Relaxed structures: P63/mmc Ti(0001) on Fd-3m Mg2GeO4(111)

8 cells of Ti(0001) on 2 of Mg2GeO4(111), with [11-20] along [1-10]; the film is strained by −0.8% and −0.8% in the plane and +0.6% along its normal. The learned potential PET-MAD placed the film on the substrate, for up to three pairs of terminations. DFT then relaxed up to 6 Å on each side of the interface, with the rest of the substrate held and the rest of the film rigid, and the same atoms of each slab alone.

The interface (Ge16Mg32O64Ti40), relaxed in r2SCAN+rVV10:
152
Lattice="-2.9065 5.0342 0 -8.7195 -5.0342 0 0 0 43.2" pbc="T T F"
O -11.607 0.004 6.811
O -3.005 1.613 6.964
O -8.631 1.728 7.003
Mg -1.429 0.82 7.748
Mg -2.899 3.376 7.738
Mg -7.3 -4.212 7.785
Mg -5.795 -1.788 8.099
Mg -7.354 0.906 8.099
Mg -4.239 0.907 8.126
O -10.143 -2.501 9.022
O -5.809 0.002 8.98
O -7.312 -2.503 9.109
O -8.73 -0.049 9.112
O -2.871 -0.033 9.162
O -7.205 2.551 9.205
O -4.369 2.562 9.16
O -8.698 -5.019 9.27
Ge -8.763 -1.705 9.738
Ge -5.761 3.384 9.82
Mg -8.814 1.623 10.327
Mg -2.811 1.734 10.285
Ge -5.814 0 10.893
Ge -0.003 -0.001 10.981
O -8.724 -1.681 11.524
O -5.819 -1.675 11.472
O -7.266 0.832 11.472
O -4.368 0.833 11.462
O -7.253 -4.188 11.591
O -1.466 0.851 11.569
O -2.902 3.34 11.569
O -5.811 3.356 11.588
Mg -7.266 -2.517 12.726
Mg -4.36 -2.517 12.726
Mg -8.72 0 12.726
Mg -2.907 0 12.726
Mg -4.36 2.517 12.726
Mg -1.453 2.517 12.726
O -8.72 -3.353 13.911
O -5.813 -3.356 13.909
O -10.17 -0.841 13.911
O -7.269 -0.841 13.911
O -4.357 -0.841 13.911
O -1.456 -0.841 13.911
O -5.813 1.681 13.911
O -2.907 1.678 13.909
Ge -5.813 0 14.506
Ge 0 0 14.506
Mg -8.72 -1.678 15.099
Mg -2.907 -1.678 15.099
Ge -5.813 -3.356 15.692
Ge -2.907 1.678 15.692
O -10.17 -2.515 16.287
O -7.269 -2.515 16.287
O -4.357 -2.516 16.287
O -8.72 -0.003 16.287
O -5.813 0 16.289
O -2.907 -0.003 16.287
O 0 0 16.289
O -4.362 2.519 16.287
Mg -8.72 -3.356 17.472
Mg -10.173 -0.839 17.472
Mg -7.266 -0.839 17.472
Mg -4.36 -0.839 17.472
Mg -1.453 -0.839 17.472
Mg -5.813 1.678 17.472
O -7.269 -4.197 18.657
O -8.72 -1.678 18.655
O -5.813 -1.675 18.657
O -2.907 -1.678 18.655
O -7.264 0.837 18.657
O -4.362 0.837 18.657
O -1.451 0.838 18.657
O -2.906 3.359 18.657
Ge -5.813 -3.356 19.252
Ge -2.907 1.678 19.252
Mg -5.813 0 19.845
Mg 0 0 19.845
Ge -8.713 -1.682 20.437
Ge -2.907 -1.676 20.446
O -8.721 -3.358 21.029
O -5.805 -3.338 21.023
O -10.167 -0.849 21.025
O -7.27 -0.837 21.033
O -4.355 -0.832 21.048
O -5.797 1.684 21.04
O -2.905 1.659 21.035
O -4.351 4.184 21.035
Mg -5.81 -1.659 22.241
Mg -1.468 0.833 22.207
Mg -10.136 0.853 22.156
Mg -7.273 0.862 22.192
Mg -2.891 3.306 22.191
Mg -4.354 0.828 22.281
O -11.589 -0.017 23.285
O -7.263 -2.542 23.423
O -8.74 0.023 23.44
O -5.857 0.027 23.392
O -7.28 2.509 23.433
O -10.131 -2.522 23.503
O -2.855 -0.029 23.478
O -4.295 2.513 23.503
Ge -8.633 -1.653 24.238
Ge -5.807 3.297 24.24
Mg -5.868 -3.315 24.553
Mg -2.845 1.632 24.597
Ge -11.435 -0.124 24.974
Ge -6.357 0.344 25.099
O -10.074 0.665 25.886
O -2.672 3.359 25.922
O -1.072 0.643 26.005
O -5.502 -2.152 26.105
O -3.786 0.801 26.125
Ti -4.092 -0.998 26.923
Ti -6.923 -1.101 27.096
Ti -5.367 1.568 27.131
Ti -9.785 -1.03 27.22
Ti -8.4 -3.503 27.345
Ti -8.368 1.451 27.361
Ti -2.544 1.525 27.392
Ti -4.059 4.017 27.37
Ti -5.475 -0.178 29.407
Ti -6.864 2.378 29.424
Ti -9.839 -2.679 29.549
Ti -6.915 -2.663 29.532
Ti -11.248 -0.183 29.499
Ti -8.351 -0.239 29.503
Ti -2.612 -0.194 29.497
Ti -4.036 2.318 29.576
Ti -8.376 -3.534 31.85
Ti -9.829 -1.017 31.85
Ti -6.922 -1.017 31.85
Ti -4.016 -1.016 31.85
Ti -8.376 1.501 31.85
Ti -5.469 1.501 31.85
Ti -2.562 1.501 31.85
Ti -4.016 4.018 31.85
Ti -9.827 -2.69 34.218
Ti -6.921 -2.69 34.218
Ti -11.28 -0.173 34.218
Ti -8.374 -0.173 34.218
Ti -5.467 -0.173 34.218
Ti -2.561 -0.173 34.218
Ti -6.921 2.344 34.218
Ti -4.014 2.344 34.218
Ti -8.371 -3.529 36.401
Ti -9.825 -1.012 36.401
Ti -6.918 -1.012 36.401
Ti -4.012 -1.012 36.401
Ti -8.371 1.505 36.401
Ti -5.465 1.505 36.401
Ti -2.558 1.505 36.401
Ti -4.012 4.022 36.401

The strained slab of P63/mmc Ti(0001) alone (Ti40), relaxed in r2SCAN+rVV10:
40
Lattice="-2.9065 5.0342 0 -8.7195 -5.0342 0 0 0 22.4" pbc="T T F"
Ti -8.32 -3.549 6.671
Ti -9.774 -1.034 6.668
Ti -6.871 -1.034 6.667
Ti -3.959 -1.037 6.669
Ti -8.319 1.486 6.674
Ti -5.414 1.485 6.668
Ti -2.505 1.483 6.671
Ti -3.962 4 6.669
Ti -9.779 -2.715 8.828
Ti -6.872 -2.714 8.829
Ti -11.232 -0.198 8.826
Ti -8.327 -0.198 8.828
Ti -5.42 -0.199 8.824
Ti -2.513 -0.198 8.828
Ti -6.87 2.319 8.83
Ti -3.966 2.319 8.827
Ti -8.323 -3.556 11.202
Ti -9.776 -1.039 11.202
Ti -6.869 -1.039 11.202
Ti -3.963 -1.039 11.202
Ti -8.323 1.479 11.202
Ti -5.416 1.479 11.202
Ti -2.51 1.479 11.202
Ti -3.963 3.996 11.202
Ti -9.774 -2.712 13.57
Ti -6.868 -2.712 13.57
Ti -11.228 -0.195 13.57
Ti -8.321 -0.195 13.57
Ti -5.415 -0.195 13.57
Ti -2.508 -0.195 13.57
Ti -6.868 2.322 13.57
Ti -3.961 2.322 13.57
Ti -8.319 -3.551 15.753
Ti -9.772 -1.034 15.753
Ti -6.865 -1.034 15.753
Ti -3.959 -1.034 15.753
Ti -8.319 1.483 15.753
Ti -5.412 1.483 15.753
Ti -2.506 1.483 15.753
Ti -3.959 4 15.753

The interface (Ge16Mg32O64Ti40), relaxed in r2SCAN+rVV10:
152
Lattice="-2.9065 5.0342 0 -8.7195 -5.0342 0 0 0 43.2" pbc="T T F"
O -7.088 -2.02 6.859
O -6.611 2.138 6.887
O -1.329 2.263 6.95
O -4.375 4.054 7.11
O -4.339 -0.145 7.241
Mg -5.546 -3.05 7.518
Ge -8.52 -2.513 7.646
Ge -3.127 -1.464 7.587
Mg -2.966 1.707 7.878
O -7.825 -4.208 8.278
Ge -0.516 -0.25 8.451
Ge -5.669 -0.01 8.578
O -7.282 0.723 9.032
O -5.74 -1.727 9.177
O -2.949 3.292 9.238
O -8.69 -1.785 9.309
O -1.677 0.806 9.25
O -2.953 -1.613 9.366
O -4.449 0.969 9.394
Mg -8.617 -0.08 10.34
Mg -7.2 -2.467 10.445
Mg -7.248 2.45 10.375
Mg -1.476 2.488 10.388
Mg -3.016 0.046 10.49
Mg -4.381 2.573 10.474
O -10.169 -0.807 11.544
O -8.687 -3.374 11.575
O -4.393 -0.876 11.642
O -7.254 -0.847 11.613
O -1.47 -0.805 11.639
O -8.721 1.625 11.563
O -5.852 1.676 11.643
O -2.915 1.712 11.638
Ge -5.813 0 12.2
Ge 0 0 12.2
Mg -8.72 -1.678 12.793
Mg -2.907 -1.678 12.793
Ge -5.813 -3.356 13.386
Ge -2.907 1.678 13.386
O -10.17 -2.515 13.981
O -7.269 -2.515 13.981
O -4.357 -2.516 13.981
O -8.72 -0.003 13.981
O -5.813 0 13.983
O -2.907 -0.003 13.981
O 0 0 13.983
O -4.362 2.519 13.981
Mg -8.72 -3.356 15.166
Mg -10.173 -0.839 15.166
Mg -7.266 -0.839 15.166
Mg -4.36 -0.839 15.166
Mg -1.453 -0.839 15.166
Mg -5.813 1.678 15.166
O -8.72 -1.678 16.35
O -2.907 -1.678 16.35
O -7.269 -4.197 16.352
O -5.813 -1.675 16.352
O -7.264 0.837 16.352
O -4.362 0.837 16.352
O -1.451 0.838 16.352
O -2.906 3.359 16.352
Ge -5.813 -3.356 16.946
Ge -2.907 1.678 16.946
Mg -5.813 0 17.54
Mg 0 0 17.54
Ge -8.72 -1.678 18.133
Ge -2.907 -1.678 18.133
O -8.72 -3.359 18.727
O -5.813 -3.356 18.73
O -10.175 -0.837 18.727
O -7.264 -0.837 18.727
O -4.362 -0.838 18.727
O -1.451 -0.837 18.727
O -5.813 1.675 18.727
O -2.907 1.678 18.73
Mg -7.266 -4.195 19.913
Mg -5.813 -1.678 19.913
Mg -7.266 0.839 19.913
Mg -4.36 0.839 19.913
Mg -1.453 0.839 19.913
Mg -2.907 3.356 19.913
O -7.258 -2.523 21.094
O -8.72 0.007 21.094
O -5.814 -0.003 21.122
O -2.906 0.005 21.101
O 0.001 0 21.131
O -7.273 2.511 21.1
O -4.353 2.512 21.097
O -1.461 2.512 21.091
Ge -8.72 -1.68 21.654
Ge -5.813 3.354 21.662
Mg -8.723 1.672 22.309
Mg -2.903 1.681 22.306
Ge -5.813 -0.007 22.908
Ge 0 0 22.919
O -8.719 -1.682 23.424
O -5.813 3.355 23.438
O -5.81 -1.677 23.513
O -10.177 0.835 23.524
O -7.262 0.824 23.512
O -4.365 0.831 23.503
O -1.448 0.842 23.515
O -2.909 3.361 23.515
Mg -7.219 2.525 24.649
Mg -4.41 2.524 24.649
Mg -10.131 -2.493 24.675
Mg -7.303 -2.491 24.676
Mg -8.724 -0.058 24.665
Mg -2.902 -0.033 24.653
O -8.676 1.692 25.846
O -2.95 1.692 25.842
O -5.815 1.757 25.969
Ti -7.239 0.794 27.141
Ti -4.385 0.783 27.147
Ti -5.839 -1.726 27.218
Ti -10.153 0.814 27.183
Ti -1.472 0.806 27.189
Ti -2.877 3.335 27.184
Ti -8.714 -1.709 27.285
Ti -5.816 3.334 27.258
Ti -8.711 0.001 29.429
Ti -5.812 -0.01 29.413
Ti -2.916 -0.005 29.444
Ti -7.273 2.465 29.421
Ti -4.334 2.475 29.405
Ti -1.472 2.477 29.444
Ti -2.905 5.008 29.409
Ti -7.262 -2.57 29.459
Ti -8.722 -1.719 31.793
Ti -5.815 -1.719 31.793
Ti -10.175 0.798 31.793
Ti -7.268 0.798 31.793
Ti -4.362 0.798 31.793
Ti -1.455 0.798 31.793
Ti -5.815 3.316 31.793
Ti -2.909 3.316 31.793
Ti -7.273 -2.557 34.161
Ti -8.726 -0.04 34.161
Ti -5.819 -0.04 34.161
Ti -2.913 -0.04 34.161
Ti -7.273 2.477 34.161
Ti -4.366 2.477 34.161
Ti -1.46 2.477 34.161
Ti -2.913 4.994 34.161
Ti -8.727 -1.72 36.344
Ti -5.821 -1.72 36.344
Ti -10.181 0.797 36.344
Ti -7.274 0.797 36.344
Ti -4.367 0.797 36.344
Ti -1.461 0.797 36.344
Ti -5.821 3.314 36.344
Ti -2.914 3.314 36.344
